Relaxed structures: amorphous Si75Y25 oxynitride with 25% N

A learned potential made each cell by melting and quenching, and DFT then relaxed it at 0 K.

A cell of the glass, with its volume free (N15O45Si27Y9), relaxed in r2SCAN+rVV10:
96
Lattice="10.7865 0 0 0 10.7865 0 0 0 10.7865" pbc="T T T"
O 4.592 2.465 0.196
N 4.467 10.452 0.411
Y 9.472 1.694 0.513
Y 2.492 6.548 0.52
O 6.738 1.036 0.721
O 10.267 10.297 0.679
O 0.715 2.113 0.837
O 2.043 9.974 0.798
Y 9.396 8.317 0.969
O 9.115 5.847 1.297
Si 3.244 10.545 1.711
O 3.693 5.446 2.103
Y 4.064 3.223 2.216
O 1.738 7.386 2.226
N 2.871 1.281 2.333
Si 1.311 1.951 2.32
N 9.209 3.299 2.291
Si 6.777 1.035 2.403
O 8.44 0.867 2.542
Si 9.249 4.898 2.679
O 6.119 2.44 2.94
O 3.406 9.391 2.866
O 1.66 3.492 2.989
O 5.8 6.521 3.223
O 0.063 1.398 3.275
O 10.664 5.497 3.278
O 6.27 10.59 3.267
Si 9.322 2.021 3.391
Si 2.452 8.173 3.395
Si 4.322 5.916 3.532
O 8.014 5.277 3.672
Si 0.873 4.483 4.048
O 7.891 7.973 3.996
Si 7.102 6.587 4.218
O 3.454 7.142 4.28
O 1.168 8.615 4.271
N 4.409 4.399 4.396
N 8.579 2.087 4.932
Y 6.568 3.569 4.94
Y 7.464 9.895 4.909
O 10.662 3.662 4.995
O 1.683 0.221 5.107
O 1.942 5.116 5.096
Si 0.874 9.605 5.499
Si 3.232 4.172 5.603
O 2.688 2.636 5.693
N 6.618 5.921 5.69
O 10.057 9.883 5.715
Si 9.796 2.683 5.931
Si 1.846 1.365 6.215
O 5.753 9.122 6.194
N 0.219 1.672 6.737
O 5.912 2.404 6.704
N 1.816 8.997 6.813
O 3.602 4.733 7.081
Y 3.052 7.073 7.142
Si 6.676 6.396 7.256
N 7.378 0.012 7.431
N 9.383 3.441 7.437
O 2.631 0.763 7.537
Si 6.483 9.31 7.615
N 7.506 7.865 7.68
Si 6.521 1.422 7.851
O 10.293 8.26 7.926
Y 9.638 10.255 7.889
Si 2.212 10.045 8.048
O 7.295 5.099 8.109
Si 10.608 2.455 8.195
O 5.259 6.596 8.208
Si 8.181 3.838 8.544
N 1.421 6.247 8.557
O 1.061 3.338 8.695
O 7.241 2.556 8.846
O 3.297 9.208 8.901
O 5.324 1.148 8.997
Y 4.585 3.647 9.01
Si 0.152 7.314 9.019
O 5.774 9.356 9.079
O 0.983 10.368 9.145
O 9.878 1.425 9.18
Si 8.179 7.665 9.221
Si 1.451 4.749 9.361
N 9.439 6.536 9.526
O 8.601 9.093 9.878
Si 5.526 6.55 9.964
O 8.871 3.96 10.068
O 2.884 4.559 10.052
Si 4.485 9.144 10.058
O 5.508 4.995 10.303
O 7.038 7.098 10.266
N 0.565 8.053 10.527
Si 9.625 5.3 10.622
N 4.37 7.57 10.623
Si 5.295 1.053 10.661
O 0.44 4.979 10.697
Si 0.797 9.723 10.665

A cell of the glass, with its volume free (N15O45Si27Y9), relaxed in r2SCAN+rVV10:
96
Lattice="10.5755 0 0 0 10.5755 0 0 0 10.5755" pbc="T T T"
O 3.113 5.802 0.153
O 1.252 7.908 0.258
Y 0.131 3.79 0.438
O 1.5 0.027 0.517
O 5.492 8.824 0.701
O 2.339 3.412 0.819
Si 8.625 8.79 0.824
Si 6.195 7.41 1.095
O 10.344 5.907 1.269
N 10.047 9.561 1.336
Si 3.17 4.67 1.395
O 7.708 7.833 1.799
Y 6.118 1.766 1.937
Si 0.605 0.053 2.018
O 4.659 4.167 1.999
O 7.252 4.798 2.003
O 3.818 1.165 2.083
O 0.143 1.581 2.185
O 8.163 1.976 2.158
O 5.248 6.629 2.198
O 9.917 3.865 2.511
O 6.561 10.373 2.59
Si 5.865 5.16 2.683
O 2.381 5.363 2.688
Y 2.358 7.92 2.655
Si 9.472 2.377 2.947
Y 9.053 5.835 3.022
N 1.742 10.086 3.067
Si 3.248 0.218 3.277
O 4.186 9.41 3.279
O 0.328 7.282 3.486
Si 5.799 9.541 3.698
O 6.143 8.015 4.047
O 1.925 3.207 4.262
Si 2.397 4.791 4.347
N 6.456 5.246 4.391
N 9.472 2.204 4.656
O 5.844 2.502 4.658
O 3.906 5.165 4.728
N 3.515 1.062 4.765
O 2.378 7.988 4.861
O 9.448 5.015 4.987
Si 6.698 6.868 5.028
Si 0.932 7.188 4.984
O 5.881 10.412 5.064
O 8.249 7.336 5.21
N 9.221 9.967 5.197
Si 2.198 1.982 5.31
Si 5.097 1.189 5.443
Si 6.266 3.888 5.51
N 1.48 5.657 5.476
Si 9.873 0.811 5.616
Si 9.216 3.59 5.618
O 1.012 0.878 5.65
Si 9.119 8.542 5.983
Y 3.692 6.773 6.305
N 0.058 7.818 6.301
N 7.7 3.531 6.434
O 5.892 6.907 6.389
O 2.55 2.707 6.704
O 5.141 3.896 6.725
O 3.776 9.191 6.714
O 10.35 3.566 6.879
N 5.081 1.214 7.152
O 9.626 1.192 7.233
Y 1.645 9.396 7.246
Y 0.142 5.782 7.351
O 8.395 8.592 7.551
Si 4.479 10.177 7.817
Si 5.189 2.744 7.908
Si 10.239 2.414 8.103
Si 2.369 3.191 8.219
Si 7.803 3.91 8.151
O 2.366 4.813 8.225
O 8.181 5.47 8.203
O 2.103 7.245 8.254
O 4.46 6.323 8.453
Y 6.554 7.153 8.463
N 5.654 9.353 8.637
O 3.12 0.03 8.695
O 6.451 3.246 8.819
O 3.86 2.868 8.916
N 0.029 9.732 8.917
N 1.069 2.491 9.031
O 9.023 3.084 9.009
Si 9.025 9.095 8.982
Si 3.009 6.116 9.079
O 0.34 5.553 9.532
N 9.281 7.755 10.109
Si 6.102 9.912 10.132
N 7.834 9.721 10.167
O 6.465 6.485 10.441
O 5.499 0.821 10.546
Y 3.208 1.319 10.524
Si 0.008 6.77 10.535
Si 0.538 9.401 10.477

A cell of the glass, with its volume free (N15O45Si27Y9), relaxed in r2SCAN+rVV10:
96
Lattice="10.7465 0 0 0 10.7465 0 0 0 10.7465" pbc="T T T"
O 7.072 8.282 0.044
O 9.061 0.142 0.312
N 10.438 2.748 0.272
Si 0.627 7.512 0.27
Si 4.301 0.193 0.806
Si 6.762 6.9 0.857
Si 5.406 2.92 0.997
O 8.253 6.255 0.976
Si 9.673 9.631 1.136
Si 1.505 0.226 1.187
N 1.701 4.271 1.188
Si 3.216 5.024 1.204
O 5.612 10.204 1.277
O 2.945 10.245 1.353
O 6.741 2.188 1.48
O 4.164 1.755 1.561
Si 0.601 3.034 1.673
N 4.768 4.331 1.739
O 0.322 10.064 1.807
O 0.629 7.455 1.897
N 1.55 1.638 2.108
O 3.126 6.435 2.099
O 8.653 9.04 2.223
Y 9.792 5.497 2.272
O 5.991 6.706 2.314
O 10.231 3.457 2.81
Si 3.027 1.842 2.89
Si 5.78 5.072 2.941
Si 1.903 7.153 2.869
O 7.255 4.431 3.057
Y 7.906 2.339 3.339
O 2.496 8.538 3.438
O 3.119 3.284 3.584
O 1.151 5.975 3.746
O 9.094 6.785 3.713
Si 8.551 8.262 3.676
N 3.497 0.646 4.016
O 9.569 0.955 4.073
O 6.028 1.816 4.299
N 4.859 5.295 4.363
Y 5.047 7.635 4.414
O 7.148 8.331 4.499
Si 2.756 9.845 4.512
O 9.556 9.096 4.664
Si 3.738 4.14 4.862
Si 10.247 10.568 4.923
Si 4.688 1.426 5.046
N 1.228 10.252 5.171
Si 1.151 5.64 5.354
O 3.845 9.1 5.407
O 2.45 4.738 5.656
O 4.157 2.839 5.83
O 1.299 7.137 5.927
O 10.553 4.938 5.952
O 7.455 10.717 6.027
O 4.765 0.53 6.411
N 7.775 5.051 6.549
O 5.371 7.14 6.54
Y 8.182 8.76 6.592
O 10.079 10.509 6.627
Si 0.953 10.198 6.86
Si 6.26 0.208 7.033
Si 9.362 5.455 7.009
Si 6.443 5.886 7.176
N 9.8 7.097 7.471
Si 0.765 7.326 7.467
O 1.802 0.575 7.674
O 1.098 8.896 7.787
O 6.365 1.592 7.89
Si 5.596 8.051 8.039
N 5.481 4.763 8.052
N 6.215 9.624 8.08
N 7.053 7.159 8.18
Y 4.23 2.193 8.312
Y 7.417 3.405 8.366
N 1.686 6.299 8.426
O 9.485 4.642 8.501
O 10.329 1.343 8.849
O 4.21 7.756 8.861
Si 1.199 1.267 9.023
O 2.1 2.611 9.052
Si 2.919 6.883 9.402
Y 8.716 6.855 9.623
Y 0.931 4.412 9.668
Si 5.078 4.893 9.709
O 7.992 1.893 9.805
O 4.489 0.559 9.984
N 5.295 3.234 10.08
Y 6.755 10.574 10.241
O 1.363 0.334 10.333
Si 9.49 1.632 10.263
N 3.519 5.489 10.26
O 6.163 5.868 10.477
O 2.099 7.867 10.497
O 10.658 6.123 10.652
O 10.121 8.563 10.681

A cell of the glass, with its volume free (N15O45Si27Y9), relaxed in r2SCAN+rVV10:
96
Lattice="10.6839 0 0 0 10.6839 0 0 0 10.6839" pbc="T T T"
Si 2.526 2.056 0.023
Si 6.69 5.721 0.113
O 0.287 9.901 0.132
O 2.745 7.41 0.25
N 5.382 6.835 0.396
N 3.179 0.551 0.483
O 7.898 2.652 0.547
O 10.29 1.896 0.597
O 10.635 4.638 0.562
Y 9.582 6.703 0.558
Si 8.763 1.289 0.715
O 5.48 1.574 0.908
Si 6.402 2.937 1.008
Y 1.932 9.23 1.081
Si 3.873 6.79 1.246
Si 5.71 8.425 1.2
N 1.943 3.056 1.378
Si 0.132 3.214 1.356
O 7.725 5.72 1.364
O 0.202 7.958 1.944
O 3.248 5.524 1.977
O 4.261 8.165 2.136
O 7.012 8.325 2.113
O 8.684 0.837 2.285
Si 2.639 4.148 2.549
O 6.4 3.278 2.606
Y 3.941 1.153 2.797
N 10.054 3.144 2.891
O 3.971 3.438 3.234
N 9.777 5.986 3.267
Y 7.406 6.657 3.437
Si 10.593 7.438 3.447
O 2.138 9.778 3.394
Si 9.362 1.663 3.496
O 1.468 4.611 3.581
O 5.594 5.589 3.637
O 5.652 0.474 3.693
Si 5.502 4.012 3.757
Si 10.416 4.517 3.846
O 10.535 0.734 4.165
O 2.39 1.522 4.248
O 1.438 7.342 4.185
O 9.914 8.538 4.422
Si 1.371 0.347 4.494
O 8.224 2.055 4.57
O 7.988 9.989 4.609
Si 2.212 8.69 4.702
Si 6.476 10.489 4.879
O 5.82 9.001 5.137
N 5.937 3.462 5.341
O 3.472 7.944 5.441
N 10.406 4.375 5.505
O 8.038 7.201 5.509
Si 8.634 8.745 5.457
N 1.55 9.859 5.747
Si 7.232 2.382 5.808
Y 1.688 5.641 5.762
O 3.518 4.609 5.89
N 6.471 0.86 6.308
Si 4.732 8.692 6.265
Si 4.648 3.688 6.516
O 4.123 2.193 6.849
N 4.076 10.167 6.79
O 8.218 3.135 6.879
Si 9.781 3.682 6.893
O 0.144 7.313 6.881
O 8.483 9.09 7.037
Si 4.97 0.88 7.287
O 0.081 2.435 7.321
Si 2.419 10 7.253
O 5.375 7.893 7.51
O 2.091 0.784 7.827
Y 8.809 6.879 7.76
O 2.165 6.159 7.868
O 5.152 4.226 8.005
O 9.982 4.768 8.096
Si 1.117 7.45 8.161
Si 0.696 1.369 8.34
N 2.194 8.723 8.328
O 10.378 0.133 8.515
Y 7.055 9.851 8.794
N 5.402 0.766 8.897
Y 3.932 7.265 9.018
Y 1.189 4.745 9.392
Si 4.595 4.062 9.54
O 0.361 6.82 9.499
O 9.083 8.487 9.479
O 1.293 2.309 9.593
O 7.616 6.226 9.558
O 3.472 5.198 9.771
Si 9.76 9.958 9.798
O 3.734 2.736 9.861
N 8.4 0.161 10.258
Si 4.849 0.432 10.46
N 5.861 4.197 10.671
N 5.469 9.546 10.672
